Relaxed surfaces of CaSn3Ti4O12 (Pmmn)

Miller indices refer to the conventional cell with roughly a = 30.0 Å, b = 7.5 Å, c = 4.8 Å. A slab's termination, or an adsorbate's site, needn't be the most stable one. Unless it was free, the lattice is the bulk crystal's, which may come from another functional.

A (100) slab (4 Ca, 48 O, 12 Sn and 16 Ti atoms), relaxed in r2SCAN:
80
Lattice="4.8311 0 0 0 7.5125 0 0 0 44.9781" pbc="T T F"
O 4.443 7.49 7.619
Sn 2.959 6.033 7.667
Ti 0.28 0.036 9.248
O 4.406 5.471 9.178
O 2.028 7.107 9.27
O 4.762 1.965 9.46
Ti 0.332 3.804 9.64
O 2.015 4.072 9.748
Sn 3.201 1.851 11.168
O 4.467 7.432 11.168
Ca 2.911 5.638 11.255
O 4.456 3.822 11.351
O 1.987 7.289 12.829
O 2.006 3.964 12.961
Ti 0.289 7.452 12.997
O 4.519 1.856 13.051
Ti 0.316 3.8 13.148
O 4.484 5.636 13.22
O 4.531 0.063 14.981
Sn 3.252 1.852 14.986
O 4.526 3.667 15.015
Sn 3.121 5.663 14.98
O 4.478 5.626 16.769
O 4.497 1.867 16.924
Ti 0.286 3.8 16.95
Ti 0.292 7.453 16.923
O 1.983 3.959 17.11
O 1.991 7.297 17.088
Ca 2.913 5.628 18.641
O 4.442 3.8 18.743
O 4.453 7.449 18.731
Sn 3.221 1.863 18.776
O 4.783 1.867 20.441
O 1.979 4.195 20.502
O 1.984 7.055 20.492
Ti 0.265 3.772 20.626
Ti 0.269 7.475 20.615
O 4.33 5.626 20.651
Sn 2.689 5.625 22.011
O 4.823 3.747 22.491
O 0.009 7.503 22.487
Sn 2.142 1.869 22.968
O 0.501 1.87 24.327
Ti 4.566 0.016 24.352
Ti 4.562 3.719 24.363
O 2.852 0.439 24.476
O 2.848 3.299 24.486
O 0.049 5.624 24.538
O 0.389 0.043 26.236
O 0.378 3.693 26.247
Sn 1.611 5.619 26.202
Ca 1.918 1.872 26.337
O 2.848 0.203 27.868
O 2.84 3.54 27.89
Ti 4.545 0.043 28.029
Ti 4.539 3.696 28.055
O 0.334 5.623 28.054
O 0.354 1.87 28.209
Sn 1.71 1.906 29.998
O 0.3 3.819 29.997
Sn 1.579 5.608 29.992
O 0.305 7.423 29.963
Ti 4.515 0.044 31.83
O 0.347 1.879 31.758
O 0.312 5.612 31.927
O 2.825 0.208 32.017
Ti 4.542 3.696 31.981
O 2.844 3.532 32.149
O 0.376 0.065 33.627
Ca 1.92 1.882 33.723
O 0.365 3.676 33.81
Sn 1.631 5.607 33.81
O 2.816 0.316 35.23
Ti 4.499 0.048 35.338
O 0.069 5.722 35.518
O 2.803 3.351 35.708
Ti 4.551 3.792 35.73
O 0.425 1.715 35.8
Sn 1.872 2.277 37.312
O 0.388 3.733 37.359

A (021) slab (16 Ca, 192 O, 48 Sn and 64 Ti atoms), relaxed in r2SCAN with the first 128 atoms held:
320
Lattice="12.2391 0 0 0 29.9581 0 0 0 27.0581" pbc="T T F"
Sn 9.833 7.49 11.538
Sn 9.817 3.709 11.551
Sn 3.615 7.49 11.615
Sn 9.817 11.27 11.551
Ca 3.453 3.845 11.74
Ca 3.453 11.134 11.74
Ti 6.317 5.555 11.828
Ti 6.317 9.425 11.828
O 0.27 18.731 11.771
O 6.322 22.469 11.799
O 0.27 26.206 11.771
Sn 3.277 0.477 11.877
Ti 0.228 1.868 11.903
Ti 6.315 1.868 11.86
Ti 0.26 5.555 11.909
Ti 0.26 9.425 11.909
Ti 0.228 13.111 11.903
Ti 6.315 13.111 11.86
Sn 3.277 14.502 11.877
O 6.453 18.731 11.853
O 0.29 22.469 11.911
O 6.453 26.206 11.853
O 0 0 12.046
O 6.12 0 12.046
O 0 14.979 12.046
O 6.12 14.979 12.046
O 5.786 3.752 12.24
O 11.95 7.49 12.182
O 5.786 11.227 12.24
Sn 8.962 15.456 12.215
Ti 5.924 16.847 12.232
Ti 12.011 16.847 12.19
Ti 11.979 20.534 12.184
Ti 11.979 24.404 12.184
Ti 5.924 28.09 12.232
Ti 12.011 28.09 12.19
Sn 8.962 29.481 12.215
O 11.969 3.752 12.322
O 5.917 7.49 12.294
O 11.969 11.227 12.322
Ti 5.923 20.534 12.264
Ti 5.923 24.404 12.264
Ca 8.786 18.824 12.352
Ca 8.786 26.113 12.352
Sn 2.422 18.688 12.542
Sn 8.624 22.469 12.478
Sn 2.422 26.249 12.542
Sn 2.406 22.469 12.555
O 10.399 16.97 12.91
O 10.399 27.967 12.91
O 10.54 20.37 13.098
O 10.54 24.567 13.098
O 7.667 16.817 13.222
O 7.667 28.12 13.222
O 1.414 20.543 13.326
O 7.552 20.691 13.311
O 7.552 24.246 13.311
O 1.414 24.394 13.326
O 3.596 1.991 13.441
O 3.596 12.988 13.441
O 4.681 20.37 13.434
O 4.681 24.567 13.434
O 1.191 17.026 13.499
O 1.191 27.912 13.499
O 7.234 2.047 13.559
O 3.744 5.391 13.624
O 3.744 9.588 13.624
O 7.234 12.932 13.559
O 4.829 16.97 13.617
O 4.829 27.967 13.617
O 7.011 5.564 13.732
O 0.873 5.712 13.747
O 0.873 9.267 13.747
O 7.011 9.415 13.732
O 0.758 1.838 13.836
O 0.758 13.141 13.836
O 10.125 5.391 13.96
O 10.125 9.588 13.96
O 10.266 1.991 14.149
O 10.266 12.988 14.149
Sn 6.003 3.709 14.516
Sn 6.019 7.49 14.504
Sn 6.003 11.27 14.516
Sn 12.04 7.49 14.58
Ca 11.879 3.845 14.706
Ca 11.879 11.134 14.706
O 8.695 18.731 14.736
O 8.695 26.206 14.736
Sn 11.702 0.477 14.843
Ti 2.501 1.868 14.826
Ti 2.503 5.555 14.794
Ti 2.503 9.425 14.794
Ti 2.501 13.111 14.826
Sn 11.702 14.502 14.843
O 2.639 18.731 14.818
O 2.508 22.469 14.764
O 2.639 26.206 14.818
Ti 8.654 1.868 14.868
Ti 8.685 5.555 14.875
Ti 8.685 9.425 14.875
Ti 8.654 13.111 14.868
O 8.715 22.469 14.876
O 2.306 0 15.012
O 8.425 0 15.012
O 2.306 14.979 15.012
O 8.425 14.979 15.012
O 8.136 7.49 15.147
Ti 8.165 20.534 15.149
Ti 8.165 24.404 15.149
O 1.972 3.752 15.206
O 1.972 11.227 15.206
Sn 5.148 15.456 15.181
Ti 2.11 16.847 15.198
Ti 8.197 16.847 15.155
Ti 2.109 20.534 15.23
Ti 2.109 24.404 15.23
Ti 2.11 28.09 15.198
Ti 8.197 28.09 15.155
Sn 5.148 29.481 15.181
O 8.155 3.752 15.287
O 2.103 7.49 15.259
O 8.155 11.227 15.287
Ca 4.972 18.824 15.318
Ca 4.972 26.113 15.318
Sn 4.81 22.469 15.443
Sn 10.847 18.688 15.507
Sn 10.831 22.469 15.52
Sn 10.847 26.249 15.507
Sn 0.811 4.431 6.885
O 4.128 28.281 7.591
Sn 2.259 29.308 7.555
Sn 1.101 14.519 7.73
O 11.923 2.834 7.837
O 11.656 5.7 7.763
O 8.708 5.841 7.777
O 8.693 9.332 7.805
O 2.498 13.109 7.788
O 2.349 5.703 7.856
O 2.439 9.282 7.939
O 11.661 13.326 7.884
O 11.709 9.544 7.977
O 8.561 13.127 8.008
O 8.973 1.768 8.051
O 5.474 5.372 8.065
O 5.57 9.637 8.1
O 9.7 28.794 8.132
O 5.609 12.965 8.192
O 5.959 2.167 8.265
Sn 7.596 7.632 8.405
O 3.715 25.525 8.449
O 3.168 0.841 8.561
Ca 7.385 4.098 8.594
Sn 1.173 10.81 8.555
Ca 7.391 11.093 8.614
O 3.582 18.828 8.615
O 10.091 18.839 8.587
O 10.239 25.804 8.585
Sn 7.429 0.638 8.718
Sn 1.469 7.43 8.72
Sn 7.105 14.385 8.701
O 3.794 22.271 8.682
Ti 10.535 2.377 8.792
Ti 10.213 5.773 8.779
Ti 10.213 9.491 8.85
O 9.665 22.369 8.765
Ti 4.014 5.555 8.909
Ti 4.109 9.443 8.948
Ti 3.993 13.051 8.933
Ti 10.207 13.261 8.901
O 9.826 15.278 8.924
Ti 4.318 2.125 9.027
O 3.646 15.192 9.018
Ti 3.859 27.341 9.018
O 3.572 3.725 9.299
O 9.717 3.961 9.308
O 9.788 11.298 9.336
Ti 9.739 20.547 9.334
Ti 9.92 27.623 9.275
O 2.134 27.79 9.274
O 3.58 7.476 9.393
O 9.798 7.572 9.409
O 3.618 11.265 9.365
Ti 3.537 16.93 9.444
Ti 9.861 17.004 9.363
Ti 3.522 20.466 9.365
Ti 3.506 24.021 9.376
Ti 9.759 24.193 9.367
Ca 0.456 18.713 9.545
Ca 0.473 26.17 9.5
Sn 0.448 22.432 9.596
Sn 6.707 18.496 9.702
Sn 6.163 22.412 9.653
Sn 6.852 26.498 9.692
O 1.878 20.605 10.05
O 1.841 24.169 10.052
O 1.982 17.14 10.176
O 11.342 17.036 10.323
O 11.298 20.638 10.329
O 11.443 27.926 10.294
O 8.354 20.227 10.373
O 5.087 20.59 10.416
O 11.32 24.16 10.363
O 8.386 24.642 10.381
O 5.117 27.788 10.421
O 7.377 13.053 10.468
O 5.077 17.142 10.513
O 8.455 17.222 10.544
O 4.987 24.141 10.477
O 8.452 27.658 10.53
O 7.464 1.967 10.566
O 11.041 1.99 10.58
O 7.542 9.602 10.645
O 7.546 5.379 10.656
O 10.961 13.097 10.704
O 10.819 5.608 10.838
O 4.672 5.667 10.848
O 4.608 1.777 10.869
O 4.672 9.295 10.857
O 10.823 9.422 10.867
O 1.644 9.685 10.915
O 4.564 13.213 10.86
O 1.715 5.397 11.045
O 1.837 13.03 11.165
O 1.862 1.978 11.28
O 6.563 27.98 15.778
O 6.589 16.928 15.893
O 6.71 24.561 16.014
O 6.782 20.272 16.143
O 3.861 16.745 16.198
O 9.841 20.536 16.191
O 3.753 20.663 16.201
O 3.753 24.291 16.21
O 9.845 24.35 16.219
O 3.817 28.181 16.19
O 9.704 16.861 16.355
O 0.883 20.356 16.413
O 0.88 24.579 16.402
O 12.213 2.299 16.528
O 12.209 12.736 16.514
O 3.347 12.816 16.545
O 0.961 27.991 16.492
O 9.624 27.968 16.479
O 3.308 2.17 16.637
O 3.438 5.817 16.581
O 3.339 9.369 16.643
O 1.048 16.905 16.589
O 0.038 5.315 16.677
O 9.345 5.798 16.695
O 9.366 9.32 16.729
O 0.071 9.731 16.686
O 9.321 12.923 16.736
O 9.222 2.032 16.763
O 6.443 12.818 16.881
O 6.583 5.788 17.006
O 6.548 9.353 17.008
Sn 1.573 3.461 17.366
Sn 2.263 7.548 17.406
Sn 1.717 11.464 17.357
Sn 7.976 7.526 17.462
Ca 7.969 11.246 17.513
Ca 7.953 3.789 17.558
Ti 4.888 13.028 17.614
O 10.866 22.386 17.649
Ti 10.905 5.765 17.692
Ti 4.919 5.937 17.683
Ti 10.924 9.411 17.724
Ti 4.903 9.492 17.693
Ti 10.802 12.955 17.696
O 4.805 18.694 17.693
O 10.877 18.66 17.723
O 4.845 22.482 17.665
O 10.946 25.997 17.75
O 6.292 2.168 17.784
Ti 10.744 2.333 17.783
O 4.853 26.233 17.759
Ti 4.567 2.617 18.04
O 4.78 14.765 18.04
Ti 4.107 27.834 18.031
O 10.837 14.68 18.136
Ti 4.433 16.907 18.126
Ti 4.316 20.516 18.11
Ti 4.41 24.404 18.149
Ti 10.458 16.697 18.157
Ti 10.451 20.467 18.209
O 10.999 7.589 18.293
Sn 6.956 22.529 18.337
Ti 10.451 24.185 18.278
Ti 10.13 27.581 18.266
Sn 0.996 29.32 18.341
O 4.632 7.687 18.377
O 4.845 11.13 18.443
Sn 1.32 15.573 18.357
Ca 1.034 18.866 18.444
O 10.424 4.153 18.473
O 10.572 11.12 18.472
Sn 7.253 19.148 18.502
Ca 1.039 25.862 18.464
O 5.258 29.118 18.497
O 4.709 4.432 18.609
Sn 0.829 22.327 18.652
O 2.466 27.792 18.794
O 10.962 1.161 18.925
O 2.816 16.992 18.867
O 12.104 16.831 19.05
O 2.855 20.321 18.959
O 2.95 24.587 18.993
O 11.693 28.188 19.008
O 8.955 20.413 19.082
O 5.986 20.676 19.119
O 9.003 16.633 19.173
O 6.075 24.255 19.202
O 8.742 27.123 19.221
Sn 7.326 15.439 19.327
O 5.929 16.849 19.268
O 11.971 20.626 19.253
O 11.956 24.116 19.281
O 9.008 24.257 19.294
Sn 6.167 0.65 19.503
O 4.297 1.677 19.467
Sn 7.613 25.525 20.172

A (110) slab (16 Ca, 192 O, 48 Sn and 64 Ti atoms), relaxed in r2SCAN with the first 128 atoms held:
320
Lattice="9.6622 0 0 4.8311 30.8857 0 0 0 29.3589" pbc="T T F"
Sn 3.223 4.055 12.125
Sn 8.054 4.055 12.125
O 4.449 11.816 12.081
O 9.28 11.816 12.081
O 6.814 13.621 12.125
O 11.645 13.621 12.125
Sn 6.439 19.498 12.125
Sn 11.27 19.498 12.125
O 5.213 27.259 12.081
O 10.044 27.259 12.081
O 7.679 29.064 12.125
O 12.51 29.064 12.125
O 4.5 5.854 12.576
O 9.331 5.854 12.576
Ti 5.099 13.637 12.563
Ti 9.93 13.637 12.563
O 5.162 21.297 12.576
O 9.993 21.297 12.576
Ti 4.563 29.08 12.563
Ti 9.394 29.08 12.563
O 0 0 13.044
O 4.831 0 13.044
Sn 3.244 7.721 13.044
Sn 8.075 7.721 13.044
O 4.831 15.443 13.044
O 9.662 15.443 13.044
Sn 6.419 23.164 13.044
Sn 11.25 23.164 13.044
Ti 5.099 1.805 13.525
Ti 9.93 1.805 13.525
O 4.5 9.589 13.512
O 9.331 9.589 13.512
Ti 4.563 17.248 13.525
Ti 9.394 17.248 13.525
O 5.162 25.032 13.512
O 9.993 25.032 13.512
O 1.983 1.822 13.963
O 6.814 1.822 13.963
O 4.449 3.626 14.007
O 9.28 3.626 14.007
Sn 3.223 11.388 13.964
Sn 8.054 11.388 13.964
O 2.848 17.265 13.963
O 7.679 17.265 13.963
O 5.213 19.069 14.007
O 10.044 19.069 14.007
Sn 6.439 26.831 13.964
Sn 11.27 26.831 13.964
Ti 5.12 5.375 14.445
Ti 9.952 5.375 14.445
O 4.783 13.001 14.368
O 9.614 13.001 14.368
Ti 4.542 20.818 14.445
Ti 9.373 20.818 14.445
O 4.879 28.444 14.368
O 9.71 28.444 14.368
O 1.987 5.178 14.562
O 6.818 5.178 14.562
O 7.675 20.621 14.562
O 12.506 20.621 14.562
O 4.519 7.282 14.797
O 9.351 7.282 14.797
O 5.143 22.725 14.797
O 9.974 22.725 14.797
Sn 2.691 0.006 14.982
Sn 7.522 0.006 14.982
Sn 6.971 15.449 14.982
Sn 11.802 15.449 14.982
O 4.331 1.326 15.313
O 9.162 1.326 15.313
O 5.331 16.769 15.313
O 10.162 16.769 15.313
Ti 5.12 9.129 15.386
Ti 9.952 9.129 15.386
Ti 4.542 24.572 15.386
Ti 9.373 24.572 15.386
O 1.987 9.248 15.583
O 6.818 9.248 15.583
O 7.675 24.691 15.583
O 12.506 24.691 15.583
Ca 2.914 3.273 15.801
Ca 7.745 3.273 15.801
O 4.449 10.878 15.825
O 9.28 10.878 15.825
Ca 6.748 18.715 15.801
Ca 11.579 18.715 15.801
O 5.213 26.321 15.825
O 10.044 26.321 15.825
O 4.476 5.084 16.255
O 9.307 5.084 16.255
Ti 5.099 12.711 16.259
Ti 9.93 12.711 16.259
O 5.186 20.527 16.255
O 10.017 20.527 16.255
Ti 4.563 28.153 16.259
Ti 9.394 28.153 16.259
O 1.983 12.489 16.638
O 6.814 12.489 16.638
O 7.679 27.932 16.638
O 12.51 27.932 16.638
O 1.983 1.126 16.737
O 6.814 1.126 16.737
Sn 3.119 6.808 16.687
Sn 7.95 6.808 16.687
O 4.831 14.529 16.687
O 9.662 14.529 16.687
O 2.848 16.569 16.737
O 7.679 16.569 16.737
Sn 6.543 22.251 16.687
Sn 11.375 22.251 16.687
O 4.831 29.972 16.687
O 9.662 29.972 16.687
Ti 0.268 0.905 17.116
Ti 5.099 0.905 17.116
O 4.476 8.532 17.12
O 9.307 8.532 17.12
Ti 4.563 16.348 17.116
Ti 9.394 16.348 17.116
O 5.186 23.974 17.12
O 10.017 23.974 17.12
O 4.449 2.738 17.55
O 9.28 2.738 17.55
O 5.213 18.181 17.55
O 10.044 18.181 17.55
Ca 2.914 10.343 17.574
Ca 7.745 10.343 17.574
Ca 6.748 25.786 17.574
Ca 11.579 25.786 17.574
O 4.595 10.093 7.043
O 9.941 25.384 7.132
O 5.102 25.453 7.098
O 9.402 9.745 7.223
Sn 2.995 1.869 7.693
Sn 7.809 1.85 7.715
Sn 6.631 17.313 7.702
Sn 11.465 17.274 7.721
O 4.294 3.378 8.093
O 9.039 3.399 8.1
Ti 5.313 11.299 8.145
O 4.675 13.094 8.144
O 5.346 18.83 8.094
O 10.198 18.806 8.099
O 4.945 28.489 8.143
Ti 9.984 11.089 8.197
O 9.535 12.956 8.189
Ti 9.27 26.629 8.175
Ti 4.404 26.666 8.167
O 9.789 28.461 8.154
Sn 3.283 9.197 8.365
O 2.095 10.96 8.443
O 7.027 11.227 8.386
O 7.516 26.448 8.437
O 12.324 26.47 8.435
Sn 11.263 24.489 8.514
Sn 6.427 24.561 8.463
Sn 8.135 8.781 8.633
Ca 3.298 5.351 8.728
Ca 6.512 20.726 8.787
Ca 11.45 20.679 8.82
O 9.391 0.928 8.931
Ca 7.653 5.239 8.87
O 9.898 16.335 8.942
O 4.541 0.918 8.954
O 5.249 6.454 8.962
O 9.242 6.9 8.988
O 5.076 16.383 8.957
O 4.77 22.1 8.98
O 9.813 22.19 8.984
Ti 5.179 14.513 9.143
Ti 9.989 14.45 9.121
Ti 9.312 29.921 9.128
Ti 14.141 29.941 9.129
O 1.974 2.811 9.318
O 7.649 18.26 9.344
O 6.784 2.809 9.38
O 12.486 18.262 9.36
O 6.899 14.322 9.465
O 11.706 14.279 9.465
O 7.6 29.717 9.463
O 12.426 29.74 9.468
Ti 9.905 2.846 9.745
O 4.527 10.517 9.714
O 5.157 25.931 9.741
Ti 5.051 2.791 9.779
O 9.314 10.411 9.806
Ti 4.56 18.256 9.772
Ti 9.385 18.255 9.764
O 9.994 25.91 9.758
O 9.366 4.549 10.344
Ca 2.894 12.146 10.342
O 4.549 4.496 10.427
O 2.035 6.242 10.395
Ca 7.729 12.144 10.356
O 5.088 19.943 10.41
O 9.916 19.942 10.389
Ca 6.771 27.583 10.373
Ca 11.599 27.582 10.371
Ti 9.982 6.443 10.628
O 7.527 21.626 10.592
Ti 5.354 6.404 10.746
O 12.303 21.556 10.734
Ti 4.376 21.858 10.692
Ti 9.266 21.872 10.651
O 4.369 14.169 10.774
O 9.206 14.162 10.774
O 5.282 29.616 10.766
O 10.114 29.61 10.767
O 7.068 6.073 10.929
Sn 2.17 0.042 11.21
Sn 7.002 0.034 11.22
Sn 2.643 15.476 11.205
Sn 7.497 15.488 11.221
O 4.728 8.162 11.313
O 9.534 8.176 11.386
O 4.944 23.625 11.356
O 9.79 23.63 11.369
O 2.001 10.274 11.51
O 6.8 10.277 11.504
O 7.672 25.708 11.489
O 12.509 25.711 11.488
O 4.762 2.257 11.649
O 9.682 2.279 11.614
Ti 5.121 10.012 11.584
Ti 9.976 10.014 11.643
O 4.847 17.702 11.643
O 9.655 17.695 11.635
Ti 4.531 25.442 11.614
Ti 9.358 25.442 11.625
O 2.025 4.101 17.838
O 12.469 19.544 17.84
O 6.683 4.514 17.99
O 7.809 19.959 17.99
Ti 9.908 4.315 18.102
Ti 4.996 4.507 18.082
O 4.356 12.315 18.09
O 9.191 12.295 18.063
Ti 4.586 19.757 18.101
Ti 9.496 19.951 18.079
O 10.134 27.743 18.064
O 5.306 27.755 18.083
Sn 7.539 13.55 18.395
Sn 11.792 28.989 18.399
Sn 2.716 13.59 18.465
Sn 6.938 29.035 18.467
O 4.289 6.325 18.648
O 9.157 6.286 18.63
O 5.336 21.734 18.632
O 10.202 21.769 18.649
O 9.574 0.55 18.895
O 4.924 15.996 18.896
O 4.921 0.643 18.962
Sn 2.836 2.389 19.003
Ti 5.022 8.231 19.014
Ti 9.875 8.237 18.982
O 9.583 16.082 18.963
Sn 11.656 17.829 19.002
Ti 4.621 23.677 18.982
Ti 9.467 23.678 19.013
O 6.808 8.076 19.11
O 1.988 8.161 19.05
O 7.683 23.519 19.109
O 12.508 23.611 19.053
O 4.428 9.978 19.323
O 9.254 9.977 19.328
O 5.26 25.416 19.326
O 10.046 25.429 19.325
O 6.913 11.732 19.461
O 2.038 11.804 19.505
O 12.414 27.169 19.46
O 7.621 27.258 19.507
O 4.259 3.826 19.931
Ti 5.183 11.897 19.936
Ti 9.952 11.904 19.945
O 10.237 19.27 19.932
Ti 4.484 27.324 19.938
Ti 9.368 27.355 19.944
O 10.009 3.855 19.957
O 4.491 19.305 19.958
Sn 7.771 6.417 20.22
Sn 6.722 21.861 20.223
Sn 2.873 6.425 20.3
Sn 11.616 21.862 20.297
O 4.978 13.694 20.446
O 9.535 13.694 20.443
O 4.697 29.126 20.443
O 9.793 29.145 20.441
Ti 9.056 0.016 20.502
Ti 5.447 15.469 20.502
Ti 5.425 0.028 20.565
Ti 9.078 15.468 20.566
O 9.212 7.819 20.738
O 5.28 23.264 20.742
O 10.133 23.276 20.749
O 7.235 0.256 20.83
O 4.361 7.831 20.752
O 7.27 15.704 20.828
Sn 7.219 3.405 21.326
Sn 8.234 9.738 21.334
Sn 3.398 9.775 21.329
Sn 7.28 18.85 21.329
Sn 6.24 25.186 21.339
Sn 11.109 25.207 21.329
O 0.323 1.218 21.513
O 4.9 11.134 21.533
O 9.712 11.13 21.539
O 4.519 16.671 21.515
O 4.74 26.556 21.534
O 9.626 26.59 21.539
O 4.507 1.265 21.576
Ti 0.643 3.033 21.584
O 9.995 16.707 21.576
Ti 4.195 18.484 21.584
Ti 4.137 3.069 21.679
Ti 10.362 18.511 21.678
O 2.386 3.383 22.156
O 12.112 18.83 22.155
O 8.899 3.65 22.502
O 5.524 3.791 22.509
O 5.6 19.103 22.503
O 8.976 19.231 22.512

A (301) slab (12 Ca, 144 O, 36 Sn and 48 Ti atoms), relaxed in r2SCAN with the first 90 atoms held:
240
Lattice="7.5125 0 0 0 33.2798 0 0 0 28.0987" pbc="T T F"
Sn 1.878 3.705 11.835
Ca 5.634 24.092 11.824
Sn 5.634 2.606 11.915
Ti 0.051 9.334 11.859
Ti 3.705 9.334 11.859
Ca 1.878 15.5 11.926
O 0 19.796 11.875
O 3.756 19.796 11.875
Ti 3.808 30.258 11.891
Ti 7.461 30.258 11.891
Sn 1.878 23.835 12.043
O 0.213 13.704 12.087
O 3.543 13.704 12.087
O 3.808 32.173 12.071
O 7.461 32.173 12.071
O 5.634 21.668 12.225
O 5.634 9.073 12.422
O 1.878 9.196 12.507
O 1.878 21.659 12.723
O 5.634 0.667 12.799
Sn 5.634 6.847 12.763
Ti 3.783 21.361 12.93
Ti 7.486 21.361 12.93
O 1.878 0.283 13.115
O 0.448 4.76 13.131
O 3.308 4.76 13.131
Ca 1.878 6.834 13.101
O 3.827 10.814 13.243
O 7.442 10.814 13.243
O 3.808 23.339 13.165
O 7.461 23.339 13.165
Ti 3.783 0.305 13.477
Ti 7.486 0.305 13.477
Ti 0.051 12.818 13.544
Ti 3.705 12.818 13.544
O 3.969 29.665 13.49
O 7.3 29.665 13.49
O 0.448 16.763 13.572
O 3.308 16.763 13.572
Sn 1.878 18.434 13.594
Sn 5.634 27.284 13.595
Sn 1.878 27.229 13.707
O 0 2.104 14.049
O 3.756 2.104 14.049
O 1.878 24.949 14
O 5.634 25.092 14.043
O 1.878 12.395 14.055
O 5.634 12.539 14.099
Sn 5.634 10.258 14.391
Sn 1.878 10.204 14.504
Sn 5.634 19.054 14.505
O 4.205 20.724 14.527
O 7.064 20.724 14.527
Ti 0.027 3.902 14.621
Ti 3.729 3.902 14.621
O 0.213 7.823 14.608
O 3.543 7.823 14.608
Ti 3.808 24.67 14.554
Ti 7.461 24.67 14.554
O 0.052 14.148 14.934
O 3.705 14.148 14.934
O 0.071 26.674 14.856
O 3.685 26.674 14.856
O 5.634 3.925 14.984
Ca 5.634 30.654 14.998
O 4.205 32.728 14.967
O 7.064 32.728 14.967
Ti 0.027 16.127 15.169
Ti 3.729 16.127 15.169
O 1.878 3.541 15.3
Sn 1.878 30.641 15.335
O 5.634 15.828 15.376
O 5.634 28.292 15.591
O 1.878 28.415 15.677
O 1.878 15.82 15.873
O 0.052 5.315 16.027
O 3.705 5.315 16.027
O 3.969 23.784 16.012
O 7.3 23.784 16.012
Sn 5.634 13.652 16.056
Sn 1.878 1.602 16.184
Ti 0.051 7.23 16.208
Ti 3.705 7.23 16.208
O 0 17.692 16.224
O 3.756 17.692 16.224
Ca 5.634 21.988 16.173
Ti 3.808 28.154 16.24
Ti 7.461 28.154 16.24
Sn 5.634 0.502 16.264
Ca 1.878 13.396 16.275
O 4.174 10.174 7.377
Ti 3.36 11.713 7.459
O 3.559 1.189 7.767
O 0.227 15.764 7.81
O 3.42 15.828 7.798
O 0.353 1.004 7.895
O 0.397 21.745 7.903
O 5.548 23.351 7.855
Sn 1.854 25.906 7.866
Sn 5.771 4.821 7.988
Ca 1.789 17.4 7.99
O 2.219 23.738 7.999
O 2.332 31.972 8.048
O 1.812 11.291 8.067
Ti 2.017 0.418 8.348
O 5.728 2.766 8.319
Sn 1.05 30.396 8.381
Ti 7.276 23.366 8.493
O 4.071 12.894 8.621
Ti 3.92 23.797 8.655
O 0.498 7.199 8.841
O 3.55 7.424 8.8
Sn 5.153 8.849 8.765
Ca 1.774 9.046 8.825
O 0.084 25.252 8.881
O 3.888 25.574 8.9
Ti 3.88 2.498 9.005
Ti 0.021 2.403 9.065
O 3.225 18.773 9.144
O 3.935 4.504 9.17
O 7.308 12.933 9.209
Ti 3.659 14.957 9.221
O 0.428 18.909 9.197
O 1.942 2.415 9.268
O 7.416 4.419 9.343
Ti 7.512 14.919 9.258
Sn 1.492 20.847 9.353
Sn 5.663 29.159 9.485
O 0.052 31.585 9.61
O 1.88 14.394 9.701
O 5.548 14.677 9.854
O 1.888 26.852 9.872
O 5.674 27.048 9.896
Ti 0.162 6.164 10.136
Ti 3.735 6.178 10.078
O 3.728 9.789 10.147
Sn 5.476 21.239 10.122
Sn 1.499 12.294 10.232
O 6.996 22.804 10.198
O 4.129 22.898 10.23
O 0.211 9.968 10.271
Sn 5.564 12.549 10.263
Ti 7.506 26.709 10.335
O 5.616 6.234 10.353
Ti 3.762 26.832 10.4
O 4.321 1.663 10.521
O 7.076 1.643 10.621
O 0.078 16.268 10.583
O 3.625 16.278 10.572
Ca 5.78 32.769 10.624
Ti 3.66 18.29 10.74
O 3.838 28.734 10.66
O 7.447 28.7 10.694
O 1.958 5.636 10.807
Ti 7.508 18.273 10.798
O 5.615 17.918 10.976
Sn 1.781 32.59 11.04
O 5.607 30.515 11.234
O 1.848 17.943 11.514
O 1.896 30.563 11.515
O 0.064 7.424 11.671
O 3.702 7.454 11.659
Sn 5.572 15.893 11.761
O 7.355 25.84 11.824
O 3.919 25.905 11.865
O 0.162 11.582 16.234
O 3.599 11.648 16.275
Sn 1.816 21.595 16.338
O 7.459 30.034 16.44
O 3.82 30.064 16.428
O 5.652 6.925 16.584
O 5.604 19.545 16.585
O 1.851 6.972 16.865
Sn 5.537 4.898 17.059
O 1.859 19.57 17.122
Ti 3.751 19.215 17.301
O 5.715 31.852 17.291
O 0.081 8.754 17.438
O 3.691 8.788 17.405
Ti 7.417 19.197 17.359
O 3.32 2.565 17.478
Ca 2.024 4.719 17.475
O 3.835 21.219 17.516
O 7.381 21.209 17.527
O 0.565 2.545 17.577
Ti 0.006 10.655 17.699
O 1.86 31.254 17.746
Ti 3.75 10.779 17.763
Sn 1.808 24.939 17.835
O 3.968 27.519 17.828
O 0.373 14.59 17.868
O 3.239 14.684 17.9
Sn 5.256 25.194 17.867
Sn 1.72 16.249 17.976
O 7.484 27.698 17.952
Ti 3.918 31.323 17.963
Ti 7.491 31.31 18.02
O 1.918 10.44 18.202
O 5.644 10.635 18.226
O 1.792 22.811 18.245
O 5.636 23.094 18.398
O 3.808 5.903 18.488
Sn 1.907 8.329 18.613
Sn 5.249 16.641 18.746
O 5.698 1.793 18.831
Ti 3.755 22.569 18.841
O 3.66 33.068 18.755
O 4.184 18.579 18.901
Ti 7.416 22.53 18.878
O 3.551 24.555 18.889
O 0.178 32.984 18.929
Ti 3.778 1.805 19.034
O 6.981 18.714 18.955
Ti 0.124 1.709 19.094
O 0.132 11.914 19.198
O 3.84 12.235 19.218
Ca 5.531 28.442 19.274
Sn 1.397 28.639 19.334
O 7.306 30.063 19.298
O 4.255 30.289 19.258
Ti 0.164 13.69 19.443
O 0.314 24.594 19.478
Ti 3.52 14.122 19.605
Sn 4.806 7.091 19.718
O 1.972 1.442 19.78
Ti 5.773 3.79 19.751
O 5.569 26.196 20.031
O 6.089 5.516 20.051
O 5.975 13.75 20.1
Ca 5.545 20.088 20.109
Sn 2.015 32.667 20.11
O 4.109 3.204 20.204
Sn 5.61 11.581 20.233
O 1.792 14.136 20.243
O 4.153 15.743 20.195
O 7.316 3.019 20.332
O 3.983 21.723 20.289
O 7.176 21.659 20.3
Ti 7.116 25.775 20.639
O 0.418 27.314 20.722
